Relaxed surfaces of NiCo3U4 (P-4m2)

Miller indices refer to the conventional cell with roughly a = 4.4 Å, c = 6.3 Å. A slab's termination, or an adsorbate's site, needn't be the most stable one. Unless it was free, the lattice is the bulk crystal's, which may come from another functional.

A (100) slab (9 Co, 3 Ni and 12 U atoms, net moment 11.9 μB), relaxed in r2SCAN with the first 8 atoms held:
24
Lattice="4.3887 0 0 0 6.2126 0 0 0 26.3916" pbc="T T F"
Ni 0 0 12.099
Co 2.194 1.523 12.099
U 0 3.106 12.099
U 2.194 4.634 12.099
U 2.194 0 14.293
U 0 1.579 14.293
Co 2.194 3.106 14.293
Co 0 4.69 14.293
U 0 3.064 7.662
U 2.194 4.707 7.658
Co 2.194 1.574 7.851
Ni 0 6.192 7.859
U 2.194 0.005 9.912
U 0 1.59 9.893
Co 2.194 3.136 9.916
Co 0 4.661 9.928
Ni 0 0.026 16.479
Co 2.194 1.485 16.469
U 0 3.1 16.474
U 2.194 4.631 16.473
Co 2.194 3.053 18.537
Co 0 4.713 18.526
U 2.194 6.119 18.749
U 0 1.642 18.773

A (112) slab (15 Co, 5 Ni and 20 U atoms, net moment 19 μB), relaxed in r2SCAN:
40
Lattice="6.2065 0 0 0 8.7816 0 0 0 24.2444" pbc="T T F"
U 4.568 4.367 7.647
U 4.598 0.024 7.68
U 0.069 2.186 7.674
U 0.071 6.599 7.666
Co 3.121 2.21 7.935
Co 1.518 4.41 7.909
Ni 3.138 6.589 7.878
Co 1.516 8.765 7.858
Co 6.183 0.014 9.947
U 1.541 2.176 9.908
U 3.105 4.402 9.935
Ni 6.179 4.39 9.941
U 1.553 6.61 9.936
Co 4.694 6.564 9.929
U 3.106 8.777 9.93
Co 4.694 2.224 9.981
Co 1.579 0.03 12.147
Ni 3.085 2.202 12.122
U 6.18 2.202 12.122
Co 1.579 4.374 12.097
U 4.663 4.422 12.147
Co 3.092 6.593 12.122
U 6.2 6.593 12.122
U 4.663 8.764 12.098
U 3.105 0.002 14.31
Ni 6.179 0.013 14.303
U 1.541 2.227 14.336
Co 4.694 2.18 14.264
U 3.106 4.408 14.315
Co 6.183 4.389 14.297
U 1.553 6.576 14.309
Co 4.694 6.621 14.316
Co 3.121 2.194 16.309
Co 1.518 8.775 16.336
Co 1.516 4.421 16.387
Ni 3.138 6.596 16.367
U 4.568 0.037 16.597
U 0.069 2.218 16.571
U 4.598 4.38 16.564
U 0.071 6.587 16.579

A (113) slab (36 Co, 12 Ni and 48 U atoms, net moment 51.8 μB), relaxed in r2SCAN:
96
Lattice="6.2065 0 0 0 22.3846 0 0 0 25.7553" pbc="T T F"
U 3.091 21.351 7.787
Co 0.139 21.904 7.941
U 1.39 1.316 8.054
U 4.707 12.13 8.145
Co 1.293 12.841 8.287
Co 4.566 1.342 8.391
U 0.194 14.748 8.436
U 3.186 3.462 8.537
Ni 3.155 14.612 8.71
Ni 0.029 3.439 8.757
U 4.625 16.851 8.917
U 1.485 5.625 8.981
Co 4.587 5.532 9.14
Co 1.557 16.777 9.115
U 0.128 19.017 9.286
U 3.174 7.737 9.357
Co 3.163 18.939 9.546
Co 6.18 7.674 9.64
U 1.47 9.887 9.702
U 4.701 21.074 9.847
Co 4.609 9.89 9.984
Co 1.585 21.114 10.018
Ni 3.065 0.856 10.345
U 3.035 12.034 10.272
U 6.189 0.892 10.37
Ni 6.194 12.046 10.358
U 1.581 14.244 10.722
Co 4.707 14.2 10.686
Co 1.573 2.987 10.762
U 4.636 3.045 10.784
U 3.137 16.373 11.126
Co 6.206 16.358 11.134
Co 3.059 5.16 11.205
U 6.2 5.163 11.185
U 1.572 18.503 11.525
U 4.64 7.307 11.572
Co 4.721 18.524 11.63
Co 1.586 7.317 11.655
Ni 3.049 9.454 12.009
U 6.169 9.462 11.99
U 3.118 20.661 12.041
Ni 0.004 20.654 12.051
Co 1.567 11.595 12.407
U 4.634 11.639 12.44
Co 4.69 0.406 12.459
U 1.577 0.45 12.508
Co 3.085 13.781 12.837
U 6.184 13.778 12.835
U 3.08 2.597 12.92
Co 6.189 2.594 12.918
U 4.68 15.925 13.247
U 1.531 4.736 13.315
Co 4.671 4.781 13.348
Co 1.586 15.969 13.296
Ni 6.152 6.921 13.747
U 0.015 18.099 13.714
Ni 3.107 18.106 13.704
U 3.065 6.913 13.765
Co 4.69 9.058 14.101
Co 1.618 20.236 14.126
U 1.537 9.069 14.183
U 4.676 20.257 14.23
U 0.034 0.002 14.629
Co 3.102 0.017 14.621
U 3.096 11.212 14.57
Co 6.163 11.215 14.55
U 4.684 2.132 15.033
U 1.533 13.33 14.971
Co 4.676 13.389 14.993
Co 1.604 2.175 15.069
Ni 3.091 4.329 15.397
U 3.086 15.483 15.385
Ni 6.168 15.519 15.41
U 6.139 4.342 15.483
Co 4.688 17.646 15.737
Co 1.505 6.485 15.771
U 1.598 17.686 15.908
U 4.573 6.488 16.054
Co 3.077 8.701 16.116
Co 0.059 19.82 16.209
U 0.071 8.638 16.399
U 3.231 19.743 16.47
Co 1.484 10.843 16.616
Co 4.661 21.983 16.64
U 4.588 10.75 16.774
U 1.522 21.909 16.838
Ni 0.052 1.763 17.046
Ni 3.132 12.936 16.999
U 0.083 12.913 17.218
U 3.298 1.628 17.319
Co 1.462 15.033 17.364
Co 4.396 3.534 17.468
U 1.603 4.245 17.61
U 4.493 15.059 17.701
Co 3.243 16.856 17.814
U 6.194 17.409 17.968

A (111) slab (24 Co, 8 Ni and 32 U atoms, net moment 33.4 μB), relaxed in r2SCAN:
64
Lattice="6.2065 0 0 0 13.8891 0 0 0 26.5247" pbc="T T F"
U 3.091 1.535 7.78
Co 0.121 1.207 7.903
U 4.695 6.635 8.407
U 1.479 13.148 8.362
Co 1.259 5.898 8.618
Co 4.59 13.232 8.566
U 0.179 4.038 8.866
U 3.205 11.077 9.029
Ni 3.153 4.207 9.195
Ni 0.026 11.149 9.215
U 1.461 8.958 9.658
U 4.69 2.109 9.763
Co 1.593 2.092 9.905
Co 4.589 9.095 9.896
Co 3.088 0.015 10.5
U 3.043 6.954 10.487
U 0.002 13.865 10.519
Co 6.168 7 10.619
Co 4.691 4.837 11.182
U 1.576 4.888 11.193
Co 1.575 11.804 11.185
U 4.644 11.82 11.191
Ni 0.023 2.796 11.882
U 3.146 2.812 11.876
Ni 3.056 9.739 11.878
U 6.192 9.736 11.851
U 1.58 0.673 12.556
Co 4.694 0.73 12.583
U 4.635 7.624 12.553
Co 1.567 7.696 12.603
Co 3.097 5.577 13.25
U 6.197 5.572 13.257
U 3.094 12.499 13.268
Co 6.2 12.494 13.275
Co 1.591 3.452 13.942
Co 4.67 10.375 13.922
U 4.683 3.509 13.968
U 1.532 10.447 13.971
U 0.042 1.37 14.648
Ni 3.126 1.386 14.643
Ni 6.16 8.332 14.646
U 3.088 8.335 14.673
U 1.541 6.251 15.334
Co 4.678 6.267 15.34
Co 1.588 13.234 15.342
U 4.679 13.183 15.332
Co 3.064 11.071 15.905
U 3.105 4.206 16.005
Co 6.191 4.167 16.025
U 6.146 11.117 16.038
Co 4.696 2.09 16.62
Co 1.486 8.976 16.629
U 1.587 2.073 16.762
U 4.565 9.113 16.867
Ni 3.129 6.922 17.31
Ni 0.05 13.864 17.33
U 0.101 6.994 17.495
U 3.282 0.144 17.658
Co 4.362 12.173 17.907
Co 1.487 4.839 17.959
U 1.591 11.436 18.118
U 4.582 4.924 18.163
Co 3.224 2.975 18.622
U 6.194 2.647 18.745
